Relaxed structures from a DFT study of a free-standing (100) film of 6 cation layers cut from polar orthorhombic (Pca21) HfO2; polar axis c, with 1 HF taken up on each face per 25 Å² cell

They can include metastable forms, forms that only their symmetry keeps from distorting, and reference structures, such as a clean host or a free molecule. Many lattices were held, and may come from another functional. Learned potentials proposed many of the starting structures, and made any amorphous part.

A film (2 F, 2 H, 12 Hf and 24 O atoms), relaxed in r2SCAN+rVV10:
40
Lattice="5.0147 0 0 0 5.0381 0 0 0 29.5" pbc="T T F"
H 0.936 1.101 7.039
F 2.823 4.825 7.02
O 2.182 2.288 7.167
O 0.257 0.453 7.357
Hf 1.358 3.788 8.116
Hf 3.543 1.298 8.285
O 4.607 3.058 8.732
O 2.266 0.04 9.453
O 2.325 2.561 9.693
O 4.653 0.556 10.068
Hf 3.682 3.818 10.644
Hf 1.316 1.257 10.997
O 0.335 3.081 11.489
O 2.696 5.028 12.039
O 2.68 2.513 12.252
O 0.332 0.551 12.734
Hf 1.328 3.77 13.27
Hf 3.655 1.255 13.612
O 4.647 3.071 14.132
O 2.29 5.031 14.648
O 2.291 2.512 14.852
O 4.647 0.552 15.368
Hf 3.655 3.774 15.888
Hf 1.329 1.251 16.231
O 0.332 3.07 16.767
O 2.68 5.032 17.248
O 2.697 2.509 17.461
O 0.335 0.562 18.012
Hf 1.316 3.776 18.504
Hf 3.682 1.299 18.856
O 4.654 3.075 19.432
O 2.326 0.042 19.807
O 2.267 2.559 20.047
O 4.608 0.539 20.768
Hf 3.544 3.817 21.216
Hf 1.359 1.269 21.384
O 0.258 2.972 22.144
O 2.184 4.808 22.334
F 2.824 2.306 22.48
H 0.936 3.62 22.461

A film (2 F, 2 H, 12 Hf and 24 O atoms), relaxed in r2SCAN+rVV10:
40
Lattice="5.0147 0 0 0 5.0381 0 0 0 29.6" pbc="T T F"
H 0.952 1.106 7.024
F 2.839 4.831 7.004
O 2.199 2.294 7.15
O 0.273 0.458 7.342
Hf 1.376 3.793 8.101
Hf 3.559 1.304 8.269
O 4.623 3.064 8.716
O 2.283 0.045 9.438
O 2.342 2.566 9.676
O 4.67 0.562 10.053
Hf 3.7 3.823 10.628
Hf 1.333 1.262 10.98
O 0.355 3.089 11.471
O 2.716 5.034 12.023
O 2.699 2.519 12.234
O 0.352 0.558 12.718
Hf 1.349 3.777 13.253
Hf 3.672 1.26 13.594
O 4.667 3.077 14.113
O 2.31 5.036 14.633
O 2.312 2.517 14.832
O 4.665 0.56 15.349
Hf 3.681 3.777 15.868
Hf 1.343 1.262 16.212
O 0.36 3.081 16.743
O 2.704 0.002 17.23
O 2.723 2.516 17.442
O 0.353 0.562 17.989
Hf 1.359 3.794 18.489
Hf 3.681 1.272 18.83
O 4.692 3.056 19.402
O 2.34 0.042 19.802
O 2.317 2.563 20.021
O 4.631 0.528 20.736
Hf 3.698 3.768 21.172
Hf 1.324 1.402 21.368
O 0.288 2.975 22.044
O 2.195 4.837 22.39
F 2.845 2.325 22.474
H 1.535 4.131 22.596

A film (2 F, 2 H, 12 Hf and 24 O atoms), relaxed in r2SCAN+rVV10:
40
Lattice="5.0147 0 0 0 5.0381 0 0 0 29.7" pbc="T T F"
H 1.537 1.59 6.985
F 2.848 4.822 7.108
O 2.197 2.296 7.19
O 0.291 0.435 7.539
Hf 1.327 3.899 8.214
Hf 3.7 1.227 8.41
O 4.634 3.025 8.847
O 2.32 0.022 9.561
O 2.343 2.54 9.779
O 4.695 0.516 10.181
Hf 3.685 3.769 10.751
Hf 1.361 1.254 11.093
O 0.357 3.06 11.594
O 2.727 5.014 12.14
O 2.709 2.5 12.35
O 0.365 0.541 12.839
Hf 1.35 3.761 13.37
Hf 3.684 1.236 13.713
O 4.672 3.058 14.232
O 2.318 5.015 14.752
O 2.318 2.496 14.948
O 4.672 0.539 15.467
Hf 3.685 3.755 15.986
Hf 1.35 1.242 16.329
O 0.366 3.061 16.861
O 2.71 5.02 17.349
O 2.728 2.496 17.559
O 0.359 0.542 18.106
Hf 1.363 3.774 18.606
Hf 3.686 1.251 18.948
O 4.696 3.036 19.519
O 2.345 0.021 19.92
O 2.321 2.542 20.138
O 4.636 0.507 20.853
Hf 3.703 3.747 21.29
Hf 1.33 1.381 21.486
O 0.294 2.955 22.16
O 2.2 4.817 22.51
F 2.851 2.304 22.591
H 1.54 4.11 22.715
